Relaxed surfaces of SeAs3Y4 (Pm-3m)

Miller indices refer to the conventional cell with roughly a = 5.8 Å. A slab's termination, or an adsorbate's site, needn't be the most stable one. Unless it was free, the lattice is the bulk crystal's, which may come from another functional.

A (100) slab (9 As, 3 Se and 12 Y atoms), relaxed in r2SCAN with the first 8 atoms held:
24
Lattice="5.8034 0 0 0 5.8034 0 0 0 29.8084" pbc="T T F"
Se 0 0 13.453
Y 2.902 0 13.453
Y 0 2.902 13.453
As 2.902 2.902 13.453
Y 0 0 16.355
As 2.902 0 16.355
As 0 2.902 16.355
Y 2.902 2.902 16.355
As 2.902 2.902 7.523
Se 0 0 7.553
Y 2.902 0 7.81
Y 0 2.902 7.81
Y 0 0 10.559
As 2.902 0 10.566
As 0 2.902 10.566
Y 2.902 2.902 10.56
As 2.902 2.902 19.244
Se 0 0 19.262
Y 2.902 0 19.252
Y 0 2.902 19.252
Y 2.902 2.902 22.04
Y 0 0 22.098
As 2.902 0 22.213
As 0 2.902 22.213
